Relaxed surfaces of Th3Pt3Sb4 (I-43d)

Miller indices refer to the conventional cell with roughly a = 9.9 Å. A slab's termination, or an adsorbate's site, needn't be the most stable one. Unless it was free, the lattice is the bulk crystal's, which may come from another functional.

A (110) slab (12 Pt, 16 Sb and 12 Th atoms), relaxed in r2SCAN:
40
Lattice="8.6015 0 0 -2.8672 8.1095 0 0 0 29.6661" pbc="T T F"
Sb 5.98 0.025 7.858
Pt 5.169 2.381 8.931
Sb 2.363 3.317 8.85
Th 4.828 5.514 8.885
Th -0.615 2.026 9.616
Pt 2.116 6.087 9.729
Sb -0.519 5.425 9.888
Th 3.563 0.535 10.455
Pt -2.18 7.5 10.546
Sb 3.765 7.528 11.331
Sb 5.235 3.455 11.366
Pt -0.738 3.564 12.165
Th 2.11 4.567 12.164
Sb 0.949 1.379 12.513
Pt 3.597 2.036 13.093
Th -2.153 6.104 13.087
Sb 0.934 7.425 13.63
Pt 3.582 6.612 13.943
Th 6.443 1.536 13.957
Sb 0.013 4.08 14.833
Sb 4.314 4.08 14.833
Th 2.143 1.536 15.709
Pt -0.719 6.612 15.723
Sb 5.235 7.425 16.036
Pt -0.704 2.036 16.573
Th 2.148 6.104 16.579
Sb 5.249 1.379 17.153
Pt 3.563 3.564 17.501
Th 6.411 4.567 17.502
Sb 0.934 3.455 18.3
Sb -0.536 7.528 18.336
Pt 2.12 7.5 19.12
Th 7.864 0.535 19.211
Sb 3.782 5.425 19.778
Pt 6.417 6.087 19.938
Th 3.685 2.026 20.051
Pt 0.868 2.381 20.735
Sb 6.663 3.317 20.816
Th 0.527 5.514 20.781
Sb 1.679 0.025 21.808

A (110) slab (12 Pt, 16 Sb and 12 Th atoms), relaxed in r2SCAN with the first 15 atoms held:
40
Lattice="8.6015 0 0 -2.8672 8.1095 0 0 0 28.7883" pbc="T T F"
Th -0.717 2.027 12.199
Pt 2.15 6.082 12.199
Sb -0.488 5.392 12.76
Th 3.584 0.507 13.077
Pt -2.15 7.603 13.077
Sb 5.247 3.407 13.955
Sb 3.813 7.462 13.955
Pt -0.717 3.548 14.833
Th 2.15 4.562 14.833
Sb 0.946 1.338 15.15
Pt 3.584 2.027 15.711
Th -2.15 6.082 15.711
Sb 0.946 7.42 16.272
Th 6.451 1.521 16.589
Pt 3.584 6.589 16.589
Sb 3.776 5.346 7.844
Pt 2.064 7.724 8.075
Th 7.643 0.418 8.168
Th 3.588 2.16 8.732
Pt 6.269 6.07 8.904
Sb 6.717 3.375 9.118
Pt 0.728 2.499 9.468
Th 0.777 5.509 9.537
Sb -1.337 8.099 10.361
Sb 5.71 0.027 10.597
Pt 5.006 2.574 11.301
Th 5.016 5.565 11.326
Sb 2.359 3.375 11.632
Sb 4.306 4.057 17.398
Sb 0.066 4.071 17.457
Th 2.153 1.472 18.338
Pt -0.739 6.603 18.376
Sb 5.26 7.436 18.773
Pt -0.717 2.062 19.106
Th 2.213 6.209 19.176
Sb 5.236 1.353 19.897
Pt 3.286 3.559 19.863
Th 6.298 4.402 19.856
Sb 0.913 3.448 21.119
Sb -0.165 6.217 21.203

A (211) slab (18 Pt, 24 Sb and 18 Th atoms), relaxed in r2SCAN with the first 20 atoms held:
60
Lattice="8.6015 0 0 0 14.0461 0 0 0 26.9536" pbc="T T F"
Sb 2.379 8.218 11.865
Sb 6.68 12.851 11.865
Th 7.885 9.657 12.048
Th 3.584 11.412 12.048
Th 5.018 1.756 12.555
Th 0.717 5.267 12.555
Pt 5.018 8.779 12.555
Pt 0.717 12.29 12.555
Pt 2.15 2.634 13.061
Pt 6.451 4.389 13.061
Sb 2.379 0 13.934
Sb 8.114 2.317 13.892
Sb 3.813 4.706 13.892
Sb 6.68 7.023 13.934
Pt 0.717 7.901 14.075
Pt 5.018 13.168 14.075
Sb 1.463 10.535 14.582
Sb 5.764 10.535 14.582
Th 3.584 7.901 15.089
Th 7.885 13.168 15.089
Sb 7.955 1.155 7.649
Sb 3.654 5.868 7.649
Th 4.895 2.713 8.173
Th 0.594 4.31 8.173
Pt 1.89 1.93 8.607
Pt 6.19 5.093 8.607
Th 2.266 8.718 8.758
Th 6.567 12.351 8.758
Pt 7.991 9.726 9.231
Pt 3.69 11.343 9.231
Sb 8.086 7.045 9.553
Sb 3.785 14.024 9.553
Sb 5.329 9.282 9.674
Sb 1.028 11.787 9.674
Pt 6.405 0.941 10.046
Pt 2.105 6.082 10.046
Sb 2.892 3.514 10.586
Sb 7.193 3.509 10.586
Th 0.707 0.853 11.027
Th 5.008 6.17 11.027
Sb 5.283 1.206 15.83
Sb 0.982 5.817 15.83
Th 2.164 2.614 16.169
Th 6.465 4.409 16.169
Pt 7.956 1.721 16.595
Pt 3.656 5.302 16.595
Th 7.856 8.845 16.592
Th 3.555 12.224 16.592
Pt 4.996 9.546 17.003
Pt 0.695 11.523 17.003
Pt 3.527 0.824 17.854
Pt 7.828 6.199 17.854
Sb 2.289 9.279 18.009
Sb 6.589 11.79 18.009
Sb 5.232 7.097 18.209
Sb 0.931 13.972 18.209
Sb 4.261 3.494 18.745
Sb 8.562 3.529 18.745
Th 6.434 1.008 18.828
Th 2.133 6.015 18.828

A (321) slab (24 Pt, 32 Sb and 24 Th atoms), relaxed in r2SCAN with the first 37 atoms held:
80
Lattice="8.6015 0 0 -2.8672 21.4558 0 0 0 27.2333" pbc="T T F"
Th 5.018 0.383 11.46
Th 6.451 5.747 11.46
Sb 0.03 8.429 11.46
Sb 4.33 8.429 11.46
Pt -0.717 11.111 11.46
Sb 5.247 12 11.487
Pt 0.717 16.475 11.46
Th 0.717 2.107 11.792
Pt -0.717 20.881 11.792
Sb 3.813 3.555 11.884
Sb 2.379 14.283 11.884
Sb -1.921 16.629 12.336
Pt 6.451 2.874 12.455
Th 2.15 10.919 12.455
Sb 0.946 18.896 12.815
Th 2.15 6.322 13.119
Pt 3.584 19.732 13.119
Sb -0.488 12.798 13.663
Pt -0.717 7.088 13.783
Th 6.451 9.77 13.783
Sb 2.897 0.766 14.114
Sb 7.198 0.766 14.114
Pt 2.15 3.448 14.114
Sb -0.488 4.337 14.142
Pt 3.584 8.812 14.114
Th 5.018 14.176 14.114
Th -2.15 19.54 14.114
Pt 2.15 13.218 14.446
Th 0.717 15.9 14.446
Sb 5.247 6.62 14.538
Sb 3.813 17.348 14.538
Sb 0.946 8.966 14.99
Th 5.018 3.257 15.11
Pt -2.15 16.667 15.11
Sb 3.813 11.233 15.469
Pt 6.451 12.069 15.773
Th 2.15 20.115 15.773
Sb 5.042 6.631 8.174
Th 4.954 21.389 8.224
Sb 2.387 19.476 8.515
Pt 5.056 0.818 8.747
Th 3.651 3.574 8.751
Sb 5.948 16.074 8.824
Sb 2.4 0.357 9.014
Pt 0.77 2.503 9.024
Th 2.047 8.061 8.982
Sb 0.782 11.274 9.061
Pt 5.167 18.654 9.102
Pt 7.518 7.267 9.276
Th 6.331 9.769 9.337
Sb 6.709 2.845 9.529
Sb 0.89 5.13 9.786
Th -0.591 18.48 9.822
Pt 3.294 10.358 9.871
Pt 3.536 5.972 10.504
Th -0.679 14.052 10.512
Th 3.573 17.371 11.148
Sb 5.287 20.414 11.117
Pt 5.082 14.742 11.269
Sb 2.394 5.193 16.198
Pt -0.743 20.794 16.292
Th 0.661 2.066 16.409
Th 0.624 11.796 16.648
Pt 2.072 17.279 16.581
Pt 6.359 1.313 16.678
Th -0.703 6.573 16.77
Pt 5.112 5.478 17.02
Sb -1.93 14.505 17.025
Sb 2.415 14.511 16.997
Sb -0.507 18.155 16.999
Th 3.722 8.243 17.057
Sb 6.682 9.673 17.345
Sb 5.166 20.423 17.297
Th 4.973 17.175 17.491
Pt 0.894 8.777 17.637
Sb 3.696 1.236 17.716
Pt 0.696 4.456 18.161
Sb 6.689 3.642 18.366
Th 3.49 4.142 18.974
Sb 1.805 6.892 19.381

A (321) slab (24 Pt, 32 Sb and 24 Th atoms), relaxed in r2SCAN with the first 37 atoms held:
80
Lattice="8.6015 0 0 -2.8672 21.4558 0 0 0 27.2333" pbc="T T F"
Th 5.018 0.383 11.46
Th 6.451 5.747 11.46
Sb 0.03 8.429 11.46
Sb 4.33 8.429 11.46
Pt -0.717 11.111 11.46
Sb 5.247 12 11.487
Pt 0.717 16.475 11.46
Th 0.717 2.107 11.792
Pt -0.717 20.881 11.792
Sb 3.813 3.555 11.884
Sb 2.379 14.283 11.884
Sb -1.921 16.629 12.336
Pt 6.451 2.874 12.455
Th 2.15 10.919 12.455
Sb 0.946 18.896 12.815
Th 2.15 6.322 13.119
Pt 3.584 19.732 13.119
Sb -0.488 12.798 13.663
Pt -0.717 7.088 13.783
Th 6.451 9.77 13.783
Sb 2.897 0.766 14.114
Sb 7.198 0.766 14.114
Pt 2.15 3.448 14.114
Sb -0.488 4.337 14.142
Pt 3.584 8.812 14.114
Th 5.018 14.176 14.114
Th -2.15 19.54 14.114
Pt 2.15 13.218 14.446
Th 0.717 15.9 14.446
Sb 5.247 6.62 14.538
Sb 3.813 17.348 14.538
Sb 0.946 8.966 14.99
Th 5.018 3.257 15.11
Pt -2.15 16.667 15.11
Sb 3.813 11.233 15.469
Pt 6.451 12.069 15.773
Th 2.15 20.115 15.773
Sb 5.045 6.631 8.175
Th 4.969 21.397 8.23
Sb 2.382 19.483 8.505
Pt 5.071 0.817 8.743
Th 3.659 3.577 8.751
Sb 5.931 16.075 8.848
Sb 2.41 0.361 9.015
Pt 0.78 2.504 9.021
Th 2.047 8.072 8.981
Sb 0.786 11.273 9.063
Pt 5.135 18.654 9.095
Pt 7.53 7.261 9.273
Th 6.327 9.757 9.33
Sb 6.715 2.849 9.524
Sb 0.889 5.127 9.78
Th -0.596 18.481 9.827
Pt 3.311 10.36 9.865
Pt 3.533 5.971 10.501
Th -0.666 14.041 10.534
Th 3.558 17.376 11.144
Sb 5.287 20.41 11.121
Pt 5.077 14.745 11.258
Sb 2.391 5.194 16.199
Pt -0.737 20.798 16.293
Th 0.678 2.069 16.408
Th 0.638 11.807 16.646
Pt 2.048 17.298 16.57
Pt 6.378 1.309 16.687
Th -0.73 6.577 16.779
Pt 5.1 5.501 17.042
Sb -1.821 14.515 16.997
Sb 2.487 14.515 16.981
Sb -0.525 18.166 17.019
Th 3.726 8.239 17.06
Sb 6.686 9.699 17.338
Sb 5.176 20.389 17.273
Th 4.968 17.103 17.489
Pt 0.879 8.78 17.634
Sb 3.711 1.253 17.724
Pt 0.684 4.45 18.141
Sb 6.689 3.602 18.346
Th 3.503 4.184 18.988
Sb 1.773 6.898 19.38

A (310) slab (24 Pt, 32 Sb and 24 Th atoms), relaxed in r2SCAN with the first 30 atoms held:
80
Lattice="9.9321 0 0 -4.9661 15.7041 0 0 0 28.1832" pbc="T T F"
Th 2.483 1.963 12.521
Th 4.966 5.889 12.521
Sb 9.087 1.036 12.63
Sb 6.604 8.888 12.63
Sb 0.845 11.495 12.663
Pt -3.725 14.919 12.914
Th 1.242 14.919 12.914
Sb 5.811 2.639 13.165
Sb 1.638 5.246 13.197
Sb 4.121 13.098 13.197
Th 0 8.245 13.306
Th -2.483 12.171 13.306
Pt 7.449 6.674 14.092
Pt 4.966 10.6 14.092
Sb 3.328 8.354 14.233
Th -1.242 3.926 14.484
Pt 3.725 3.926 14.484
Sb -1.638 15.202 14.735
Pt 7.449 1.178 14.877
Pt 0 12.956 14.877
Th 2.483 11.385 15.662
Th 4.966 15.311 15.662
Sb 1.638 2.606 15.771
Sb 5.811 5.213 15.804
Sb -0.845 10.459 15.771
Pt 1.242 8.637 16.055
Th 6.208 8.637 16.055
Sb -0.845 6.816 16.338
Sb 5.811 12.062 16.305
Sb 1.638 14.668 16.338
Sb 8.132 5.115 7.928
Pt -0.258 7.227 8.276
Sb 3.311 12.093 8.449
Th 3.593 0.845 8.489
Pt 8.678 0.755 8.679
Pt 4.862 9.683 8.919
Pt -2.275 13.938 8.851
Sb 0.891 2.174 9.309
Sb 4.042 7.177 9.312
Sb 1.513 15.143 9.306
Th 0.127 12.128 9.441
Th -2.563 8.164 9.537
Th 1.258 5.453 9.809
Sb -3.234 11.493 9.784
Sb 4.179 3.669 9.929
Pt 6.195 5.539 9.919
Sb 0.837 8.997 9.938
Th 4.986 14.408 10.12
Th 7.489 2.771 10.21
Pt 4.988 1.169 10.951
Pt 2.443 13.011 10.959
Th 3.714 10.182 11.307
Sb -1.581 14.646 11.284
Pt -1.242 10.22 11.362
Sb -1.613 5.752 11.616
Pt 0.054 3.492 11.749
Pt 2.477 7.439 11.683
Th 4.949 1.972 16.441
Th 2.508 5.854 16.559
Pt 0.042 4.329 17.19
Pt 2.434 0.389 17.287
Sb 8.375 2.133 17.461
Pt 3.696 13.318 17.624
Th -1.301 13.381 17.678
Pt 5.055 6.727 17.902
Sb 3.303 8.761 17.895
Pt -2.492 10.576 17.976
Th 7.43 5.232 18.669
Th -0.062 8.872 18.75
Pt 6.134 2.445 18.879
Th 1.578 2.553 19.092
Sb -4.245 14.659 19.113
Sb 4.208 4.353 19.219
Th 4.89 11.198 19.296
Sb 1.416 12.476 19.272
Th 2.369 15.415 19.301
Sb 4.159 0.551 19.54
Sb 0.581 5.676 19.573
Sb 6.66 8.479 19.583
Pt 2.218 10.123 19.825

A (111) slab (24 Pt, 32 Sb and 24 Th atoms), relaxed in r2SCAN with the first 30 atoms held:
80
Lattice="14.0461 0 0 7.0231 12.1643 0 0 0 26.4016" pbc="T T F"
Sb 7.023 4.055 11.424
Pt 14.924 2.534 12.111
Th 14.924 5.575 12.111
Th 11.412 8.616 12.111
Pt 8.779 10.137 12.111
Th 15.802 10.137 12.111
Pt 18.436 11.657 12.111
Sb 9.34 1.338 12.34
Sb 3.512 3.407 12.34
Sb 8.218 7.42 12.34
Sb 0 0 12.857
Th 6.145 1.521 13.544
Th 9.657 4.562 13.544
Th 5.267 6.082 13.544
Pt 12.29 6.082 13.544
Pt 16.68 7.603 13.544
Pt 13.168 10.644 13.544
Sb 12.851 3.365 13.773
Sb 18.752 9.447 13.773
Sb 10.535 11.517 13.773
Sb 14.046 8.11 14.291
Th 11.412 0.507 14.978
Th 1.756 2.027 14.978
Pt 8.779 2.027 14.978
Pt 4.389 3.548 14.978
Pt 7.901 6.589 14.978
Th 7.901 9.63 14.978
Sb 16.363 5.392 15.207
Sb 10.535 7.462 15.207
Sb 15.241 11.474 15.207
Sb 4.807 1.555 7.917
Sb 10.296 3.385 7.917
Sb 5.966 7.224 7.917
Pt 12.957 2.621 8.109
Pt 19.344 9.911 8.109
Pt 9.837 11.797 8.109
Sb 0 0 8.245
Th 12.99 5.457 8.171
Th 16.871 8.521 8.171
Th 12.278 10.351 8.171
Pt 15.692 6.05 9.194
Pt 11.44 7.714 9.194
Pt 15.007 10.564 9.194
Th 7.949 1.404 9.252
Th 4.264 4.578 9.252
Th 8.856 6.183 9.252
Sb 15.269 3.303 9.393
Sb 9.272 9.453 9.393
Sb 17.597 11.572 9.393
Sb 14.046 8.11 10.082
Pt 5.33 2.057 10.638
Pt 9.6 3.587 10.638
Pt 6.14 6.52 10.638
Th 2.645 0.536 10.683
Th 12.259 2.023 10.683
Th 6.164 9.605 10.683
Sb 11.651 5.406 10.976
Sb 17.585 7.387 10.976
Sb 12.902 11.536 10.976
Sb 7.023 4.055 15.847
Pt 13.262 2.48 16.342
Pt 19.313 10.245 16.342
Pt 9.563 11.603 16.342
Th 13.218 5.551 16.385
Th 16.676 8.672 16.385
Th 12.245 10.106 16.385
Sb 4.736 1.341 16.858
Sb 10.516 3.431 16.858
Sb 5.817 7.392 16.858
Sb 0 0 17.128
Th 8.137 1.312 17.647
Th 4.091 4.462 17.647
Th 8.842 6.391 17.647
Pt 15.659 6.241 17.674
Pt 11.622 7.647 17.674
Pt 14.857 10.441 17.674
Sb 15.236 3.442 18.093
Sb 9.409 9.413 18.093
Sb 17.494 11.474 18.093
Sb 14.046 8.11 18.828
